Relaxed crystal structures

Ba3WInP4 (P6322), relaxed in r2SCAN:
{"group": "P6_322", "cell": {"a": 10.376, "c": 5.57}, "sites": [["Ba", "6g", 0.347, 0, 0], ["W", "2b", 0, 0, 0.25], ["In", "2c", "1/3", "2/3", 0.25], ["P", "2d", "1/3", "2/3", 0.75], ["P", "6g", 0.7996, 0, 0]]}

Ba3WInP4 (P-1), relaxed in r2SCAN:
{"group": "P-1", "cell": {"a": 8.782, "b": 8.769, "c": 7.005, "alpha": 88.15, "beta": 87.68, "gamma": 75.75}, "sites": [["Ba", "2i", 0.0003, 0.2547, 0.4478], ["Ba", "2i", 0.2554, 0.9857, 0.9482], ["Ba", "2i", 0.4012, 0.5939, 0.2572], ["W", "2i", 0.1611, 0.4233, 0.9294], ["In", "2i", 0.4187, 0.1776, 0.4232], ["P", "2i", 0.056, 0.6888, 0.0302], ["P", "2i", 0.2473, 0.4269, 0.6121], ["P", "2i", 0.2888, 0.9371, 0.4731], ["P", "2i", 0.3965, 0.2711, 0.063]]}

Ba3WInP4 (I4/mcm), relaxed in r2SCAN:
{"group": "I4/mcm", "cell": {"a": 8.654, "c": 13.91}, "sites": [["Ba", "4a", 0, 0, 0.25], ["Ba", "8h", 0.1447, 0.6447, 0], ["W", "4b", 0, 0.5, 0.25], ["In", "4c", 0, 0, 0], ["P", "16l", 0.1507, 0.6507, 0.651]]}

Ba3WInP4 (P212121), relaxed in r2SCAN:
{"group": "P2_12_12_1", "cell": {"a": 7.211, "b": 13.518, "c": 11.359}, "sites": [["Ba", "4a", 0.7344, 0.2807, 0.4313], ["Ba", "4a", 0.3658, 0.5849, 0.396], ["Ba", "4a", 0.3521, 0.9258, 0.391], ["W", "4a", 0.1042, 0.1328, 0.2443], ["In", "4a", 1.1807, 0.3765, 0.2368], ["P", "4a", 0.3866, 0.1967, 0.296], ["P", "4a", 0.9506, 0.2521, 0.13], ["P", "4a", 0.1132, -0.0159, 0.1445], ["P", "4a", 0.9522, 0.0794, 0.407]]}

Ba3InGaP4 (P212121), no spin, relaxed in r2SCAN:
{"group": "P2_12_12_1", "cell": {"a": 7.372, "b": 12, "c": 11.67}, "sites": [["Ba", "4a", 0.5939, 0.254, 0.4872], ["Ba", "4a", 0.4228, 0.5823, 0.3904], ["Ba", "4a", 0.4191, 0.9197, 0.3861], ["Ga", "4a", 0.0604, 0.1227, 0.209], ["In", "4a", 1.0649, 0.3752, 0.2152], ["P", "4a", 0.3154, 0.236, 0.2789], ["P", "4a", 0.9066, 0.2434, 0.0741], ["P", "4a", 0.164, -0.0526, 0.1299], ["P", "4a", 0.8399, 0.0661, 0.3609]]}

Ba3WInP4 (P21/c), relaxed in r2SCAN:
{"group": "P2_1/n", "cell": {"a": 6.872, "b": 11.64, "c": 14.908, "beta": 85.99}, "sites": [["Ba", "4e", 0.732, 0.5953, 0.9566], ["Ba", "4e", 0.1928, 0.1906, 0.7831], ["Ba", "4e", 0.7332, 0.9499, 0.8544], ["W", "4e", 0.643, 0.2842, 0.8666], ["In", "4e", 0.817, 0.1599, 0.0454], ["P", "4e", 0.9173, 0.339, 0.9338], ["P", "4e", 0.4752, 0.1611, 0.9659], ["P", "4e", 0.7299, 0.1888, 0.7376], ["P", "4e", 0.4541, 0.4368, 0.8327]]}

Ba3WInP4 (P21/c), relaxed in r2SCAN:
{"group": "P2_1/c", "cell": {"a": 25.089, "b": 9.421, "c": 9.189, "beta": 92.22}, "sites": [["Ba", "4e", 0.0195, 0.7905, 0.9482], ["Ba", "4e", 0.1952, 0.7914, 0.9689], ["Ba", "4e", 0.2404, 0.2042, 0.0675], ["Ba", "4e", 0.4189, 0.2085, 0.106], ["Ba", "4e", 0.1122, 0.4109, 0.1458], ["Ba", "4e", 0.3185, 0.5984, 0.8883], ["W", "4e", 0.1092, 0.9821, 0.2266], ["W", "4e", 0.3268, 0.0241, 0.8042], ["In", "4e", 0.4371, 0.8624, 0.9401], ["In", "4e", 0.5475, 0.0459, 0.5773], ["P", "4e", 0.0343, 0.0504, 0.3412], ["P", "4e", 0.187, 0.0462, 0.348], ["P", "4e", 0.2463, 0.9629, 0.6945], ["P", "4e", 0.3985, 0.956, 0.6747], ["P", "4e", 0.1084, 0.0762, 0.9974], ["P", "4e", 0.3355, 0.9236, 0.0332], ["P", "4e", 0.1079, 0.7397, 0.2096], ["P", "4e", 0.3306, 0.2647, 0.8343]]}

Ba3WInP4 (P21/c), relaxed in r2SCAN:
{"group": "P2_1/c", "cell": {"a": 26.703, "b": 9.184, "c": 9.103, "beta": 98.75}, "sites": [["Ba", "4e", 0.0223, 0.7942, 0.9683], ["Ba", "4e", 0.1926, 0.784, 0.0401], ["Ba", "4e", 0.2317, 0.2145, 0.1748], ["Ba", "4e", 0.4031, 0.2034, 0.2541], ["Ba", "4e", 0.0986, 0.4006, 0.1861], ["Ba", "4e", 0.3315, 0.6216, 1.0293], ["W", "4e", 0.1047, 0.9825, 0.2688], ["W", "4e", 0.3181, 0.022, 0.946], ["In", "4e", 0.4749, 0.8634, 0.0497], ["In", "4e", 0.4651, -0.0479, 0.6812], ["P", "4e", 0.0285, 0.0443, 0.3399], ["P", "4e", 0.1733, 0.0625, 0.4278], ["P", "4e", 0.2494, 0.9494, 0.7851], ["P", "4e", 0.3912, 0.9313, 0.8693], ["P", "4e", 0.1076, 0.073, 0.0377], ["P", "4e", 0.3103, 0.9358, 0.1741], ["P", "4e", 0.1082, 0.7347, 0.2558], ["P", "4e", 0.3209, 0.2719, 0.9652]]}

Ba3WInP4 (P21/m), relaxed in r2SCAN:
{"group": "P2_1/m", "cell": {"a": 7.317, "b": 11.996, "c": 11.685, "beta": 89.32}, "sites": [["Ba", "2e", 0.6113, 0.25, 0.2235], ["Ba", "2e", 0.0949, 0.25, 0.2664], ["Ba", "4f", 0.4347, 0.576, 0.1381], ["Ba", "4f", 0.9344, 0.5819, 0.3572], ["W", "4f", 0.0509, 0.1228, 0.9732], ["In", "4f", 0.557, 0.1233, 0.5393], ["P", "2e", 0.2871, 0.25, 0.0313], ["P", "2e", 0.8877, 0.25, 0.86], ["P", "4f", 0.148, 0.9538, 0.8851], ["P", "2e", 0.8251, 0.25, 0.472], ["P", "2e", 0.3901, 0.25, 0.6858], ["P", "4f", 0.6654, 0.9375, 0.6227]]}

Ba3WInP4 (C2/c), relaxed in r2SCAN:
{"group": "C2/c", "cell": {"a": 49.553, "b": 9.444, "c": 9.206, "beta": 91.16}, "sites": [["Ba", "8f", 0.2601, 0.0424, 0.9492], ["Ba", "8f", 0.3491, 0.0407, 0.9595], ["Ba", "8f", 0.37, 0.4557, 0.0627], ["Ba", "8f", 0.4588, 0.4508, 0.0901], ["Ba", "8f", 0.3052, 0.663, 0.1417], ["Ba", "8f", 0.413, 0.8456, 0.8812], ["W", "8f", 0.3048, 0.2317, 0.2232], ["W", "8f", 0.4146, 0.2732, 0.7944], ["In", "8f", 0.4695, 0.0944, 0.9205], ["In", "8f", 0.4831, 0.2157, 0.4202], ["P", "8f", 0.2663, 0.297, 0.3381], ["P", "8f", 0.3436, 0.297, 0.3447], ["P", "8f", 0.3748, 0.2108, 0.6808], ["P", "8f", 0.4522, 0.2117, 0.6673], ["P", "8f", 0.3048, 0.3266, 0.9945], ["P", "8f", 0.4178, 0.1705, 1.0217], ["P", "8f", 0.3048, 0.9901, 0.2054], ["P", "8f", 0.4152, 0.5131, 0.8234]]}

Ba3WP4 (Pnma), relaxed in r2SCAN:
{"group": "Pnma", "cell": {"a": 9.259, "b": 10.843, "c": 9.41}, "sites": [["Ba", "8d", 0.9484, 0.0468, 0.7926], ["Ba", "4c", 0.1364, 0.25, 0.413], ["W", "4c", 0.2178, 0.25, 0.9821], ["P", "8d", 0.336, 0.0736, 0.0473], ["P", "4c", 0.9898, 0.25, 0.0771], ["P", "4c", 0.1996, 0.25, 0.7402]]}

Ba3WInP4 (C2/c), relaxed in r2SCAN:
{"group": "C2/c", "cell": {"a": 49.824, "b": 9.351, "c": 9.311, "beta": 79.72}, "sites": [["Ba", "8f", 0.2603, 0.0405, 0.9368], ["Ba", "8f", 0.3497, 0.0398, 0.8536], ["Ba", "8f", 0.3717, 0.4563, 0.9256], ["Ba", "8f", 0.4606, 0.4635, 0.8547], ["Ba", "8f", 0.3066, 0.6606, 0.0827], ["Ba", "8f", 0.4151, 0.8496, 0.6946], ["W", "8f", 0.3057, 0.2332, 0.1624], ["W", "8f", 0.4159, 0.2717, 0.616], ["In", "8f", 0.4747, 0.0859, 0.6781], ["In", "8f", 0.4894, 0.2302, 0.111], ["P", "8f", 0.2673, 0.3019, 0.3201], ["P", "8f", 0.3453, 0.2974, 0.2376], ["P", "8f", 0.3754, 0.2088, 0.5485], ["P", "8f", 0.4522, 0.1989, 0.4449], ["P", "8f", 0.3053, 0.3263, 0.9352], ["P", "8f", 0.421, 0.1725, 0.8351], ["P", "8f", 0.3051, 0.9896, 0.1467], ["P", "8f", 0.4175, 0.5152, 0.6364]]}

Ba3WInP4 (P-1), relaxed in r2SCAN:
{"group": "P-1", "cell": {"a": 7.298, "b": 8.598, "c": 17.947, "alpha": 80.85, "beta": 79.16, "gamma": 88.73}, "sites": [["Ba", "2i", 0.0784, 0.2255, 0.0512], ["Ba", "2i", 0.1286, 0.9918, 0.2695], ["Ba", "2i", 0.1683, 0.4763, 0.7656], ["Ba", "2i", 0.2746, 0.4318, 0.3583], ["Ba", "2i", 0.3737, 0.7114, 0.0804], ["Ba", "2i", 0.4105, 0.1127, 0.5913], ["W", "2i", 0.3376, 0.0487, 0.8216], ["W", "2i", 0.4651, 0.7216, 0.8513], ["In", "2i", 0.0744, 0.8014, 0.4876], ["In", "2i", 0.317, 0.5518, 0.5475], ["P", "2i", 0.0532, 0.1417, 0.875], ["P", "2i", 0.0662, 0.3358, 0.6138], ["P", "2i", 0.2151, 0.0811, 0.4306], ["P", "2i", 0.2431, 0.3744, 0.1884], ["P", "2i", 0.2809, 0.5369, 0.9351], ["P", "2i", 0.3065, 0.8408, 0.7529], ["P", "2i", 0.485, 0.7563, 0.2568], ["P", "2i", 0.5156, 0.9317, 0.9121]]}

Ba2WP3 (P-1), relaxed in r2SCAN:
{"group": "P-1", "cell": {"a": 6.832, "b": 7.23, "c": 8.383, "alpha": 73.29, "beta": 110.82, "gamma": 112.56}, "sites": [["Ba", "2i", 0.8572, 0.4606, 0.1874], ["Ba", "2i", 0.5893, 0.8247, 0.3467], ["W", "2i", 0.1328, 0.0541, 0.175], ["P", "2i", 0.1087, 0.821, 0.4203], ["P", "2i", 0.3596, 0.3687, 0.2364], ["P", "2i", 0.216, 0.9201, 0.9902]]}
